Relaxed structures from a DFT study of Pt on Si's site next to interstitial O in Si (Fd-3m)

They can include metastable forms, forms that only their symmetry keeps from distorting, and reference structures, such as a clean host or a free molecule. Many lattices were held, and may come from another functional. Learned potentials proposed many of the starting structures, and made any amorphous part.

A supercell with the defect (1 O, 1 Pt and 215 Si atoms, charge -1, net moment 1 μB), relaxed in HSE06:
217
Lattice="16.3327 0 0 0 0 16.3327 0 -16.3327 0" pbc="T T T"
Si 0.689 -15.644 0.696
Si 6.14 -15.644 0.695
Si 11.564 -15.644 0.684
Si 3.414 -12.919 0.7
Si 8.854 -12.923 0.678
Si 14.292 -12.916 0.69
Si 0.689 -10.193 0.695
Si 6.131 -10.202 0.684
Si 11.573 -10.201 0.665
Si 3.41 -7.479 0.677
Si 8.852 -7.481 0.669
Si 14.294 -7.499 0.678
Si 0.688 -4.768 0.684
Si 6.132 -4.76 0.665
Si 11.57 -4.762 0.672
Si 3.416 -2.041 0.689
Si 8.833 -2.039 0.679
Si 14.293 -2.04 0.683
Si 10.205 -14.287 2.044
Si 15.651 -14.284 2.047
Si 7.487 -11.57 2.043
Si 12.926 -11.561 2.035
Si 10.206 -8.851 2.03
Si 15.65 -8.856 2.046
Si 4.763 -8.845 2.043
Si 2.046 -6.128 2.043
Si 7.481 -6.127 2.03
Si 12.924 -6.138 2.027
Si 4.771 -3.407 2.035
Si 10.195 -3.409 2.027
Si 15.653 -3.408 2.037
Si 2.048 -0.682 2.047
Si 7.476 -0.683 2.046
Si 12.924 -0.68 2.038
Si 4.769 -14.291 2.054
Si 2.041 -11.564 2.054
Si 3.403 -15.654 3.414
Si 14.286 -15.652 3.397
Si 8.827 -15.646 3.389
Si 0.679 -12.93 3.414
Si 6.126 -12.928 3.411
Si 11.567 -12.92 3.397
Si 3.405 -10.206 3.411
Si 8.847 -10.209 3.401
Si 14.291 -10.224 3.401
Si 0.686 -7.506 3.389
Si 6.124 -7.486 3.401
Si 11.565 -7.498 3.393
Si 3.413 -4.766 3.396
Si 8.834 -4.767 3.393
Si 14.287 -4.781 3.381
Si 0.681 -2.047 3.397
Si 6.108 -2.042 3.401
Si 11.552 -2.046 3.381
Si 12.922 -8.874 4.747
Si 15.645 -6.162 4.725
Si 10.195 -6.138 4.746
Si 7.459 -3.411 4.747
Si 12.911 -3.422 4.728
Si 10.171 -0.688 4.726
Si 2.034 -14.298 4.773
Si 7.479 -14.294 4.773
Si 12.925 -14.285 4.752
Si 4.759 -11.574 4.771
Si 10.203 -11.572 4.766
Si 15.647 -11.578 4.777
Si 2.039 -8.853 4.772
Si 7.481 -8.852 4.762
Si 4.761 -6.13 4.766
Si 2.048 -3.407 4.751
Si 4.755 -0.686 4.777
Si 15.644 -0.689 4.75
Si 0.666 -15.667 6.125
Si 6.117 -15.654 6.136
Si 11.516 -15.642 6.057
Si 3.395 -12.938 6.133
Si 8.843 -12.932 6.13
Si 14.29 -12.947 6.139
Si 0.679 -10.216 6.136
Si 6.121 -10.212 6.127
Si 11.566 -10.219 6.13
Si 3.401 -7.49 6.13
Si 8.841 -7.492 6.123
Si 14.288 -7.524 6.091
Si 0.691 -4.817 6.056
Si 6.114 -4.767 6.13
Si 11.553 -4.78 6.098
Si 14.269 -2.064 6.077
Si 3.387 -2.043 6.139
Si 8.809 -2.045 6.091
Si 12.91 -6.18 7.426
Si 15.632 -3.495 7.371
Si 10.154 -3.422 7.427
Si 12.839 -0.701 7.372
Si 4.743 -14.306 7.499
Si 10.206 -14.296 7.485
Si 15.632 -14.335 7.503
Si 2.027 -11.59 7.499
Si 7.476 -11.576 7.488
Si 12.928 -11.582 7.497
Si 4.756 -8.857 7.488
Si 10.199 -8.856 7.486
Si 15.649 -8.851 7.489
Si 2.037 -6.127 7.484
Si 7.477 -6.134 7.486
Si 4.751 -3.405 7.496
Si 1.999 -0.701 7.503
Si 7.482 -0.684 7.49
Si 14.273 -4.828 8.748
Si 0.617 -2.165 8.75
Si 11.506 -2.06 8.749
Si 14.169 -15.717 8.751
Si 8.841 -10.216 8.847
Si 6.117 -7.492 8.847
Si 11.563 -7.494 8.838
Si 8.839 -4.77 8.838
Si 3.374 -15.665 8.868
Si 8.857 -15.663 8.855
Si 0.668 -12.959 8.867
Si 11.577 -12.951 8.862
Si 6.116 -12.939 8.85
Si 3.394 -10.217 8.85
Si 14.29 -10.213 8.852
Si 0.67 -7.477 8.854
Si 3.383 -4.757 8.862
Si 6.12 -2.042 8.852
Si 12.946 -3.39 10.002
Si 15.275 -1.061 9.964
Si 7.488 -14.294 10.207
Si 12.93 -14.338 10.217
Si 10.21 -11.574 10.207
Si 15.652 -11.576 10.216
Si 4.789 -11.544 10.213
Si 2.039 -8.845 10.207
Si 7.502 -8.831 10.206
Si 12.93 -8.844 10.207
Si 4.759 -6.124 10.207
Si 10.239 -6.094 10.202
Si 15.64 -6.099 10.201
Si 1.996 -3.403 10.216
Si 7.489 -3.403 10.207
Si 4.757 -0.681 10.216
Si 10.235 -0.693 10.202
Si 2.086 -14.247 10.251
O 16.207 -0.129 10.915
Si 11.635 -4.698 11.521
Si 6.127 -15.652 11.571
Si 11.601 -15.695 11.605
Si 14.304 -12.954 11.57
Si 3.444 -12.889 11.591
Si 8.85 -12.933 11.571
Si 0.681 -10.206 11.571
Si 6.146 -10.186 11.57
Si 11.572 -10.209 11.566
Si 3.4 -7.483 11.57
Si 8.87 -7.463 11.557
Si 14.291 -7.472 11.561
Si 6.124 -4.761 11.566
Si 0.637 -4.732 11.603
Pt 14.121 -2.205 11.575
Si 3.379 -2.029 11.57
Si 8.861 -2.041 11.561
Si 0.832 -15.501 11.79
Si 4.788 -14.279 12.944
Si 10.216 -14.302 12.922
Si 7.499 -11.558 12.93
Si 12.934 -11.582 12.918
Si 2.054 -11.545 12.944
Si 4.774 -8.834 12.929
Si 10.22 -8.832 12.922
Si 15.651 -8.838 12.924
Si 2.031 -6.117 12.921
Si 7.5 -6.112 12.922
Si 12.952 -6.082 12.915
Si 4.751 -3.399 12.918
Si 10.251 -3.38 12.915
Si 7.495 -0.681 12.924
Si 15.666 -14.216 13.033
Si 15.638 -3.331 12.964
Si 2.117 -0.667 13.034
Si 13 -0.692 12.97
Si 8.851 -15.651 14.291
Si 14.293 -15.633 14.332
Si 6.143 -12.916 14.299
Si 11.571 -12.935 14.287
Si 3.416 -10.19 14.299
Si 8.859 -10.195 14.285
Si 14.293 -10.209 14.279
Si 0.681 -7.481 14.29
Si 6.137 -7.473 14.285
Si 11.587 -7.459 14.268
Si 3.397 -4.761 14.286
Si 8.874 -4.746 14.267
Si 14.32 -4.747 14.304
Si 0.698 -2.039 14.329
Si 6.124 -2.04 14.279
Si 11.583 -2.012 14.306
Si 3.463 -15.628 14.351
Si 0.705 -12.87 14.35
Si 10.214 -11.566 15.643
Si 7.49 -8.842 15.647
Si 12.932 -8.839 15.632
Si 4.767 -6.119 15.642
Si 10.214 -6.119 15.637
Si 7.494 -3.4 15.632
Si 2.056 -14.276 15.678
Si 7.496 -14.288 15.655
Si 12.931 -14.274 15.671
Si 4.77 -11.562 15.658
Si 15.653 -11.534 15.682
Si 2.044 -8.837 15.655
Si 15.655 -6.131 15.662
Si 2.057 -3.401 15.67
Si 12.933 -3.4 15.651
Si 4.799 -0.68 15.682
Si 10.2 -0.677 15.664
Si 15.663 -0.67 15.671
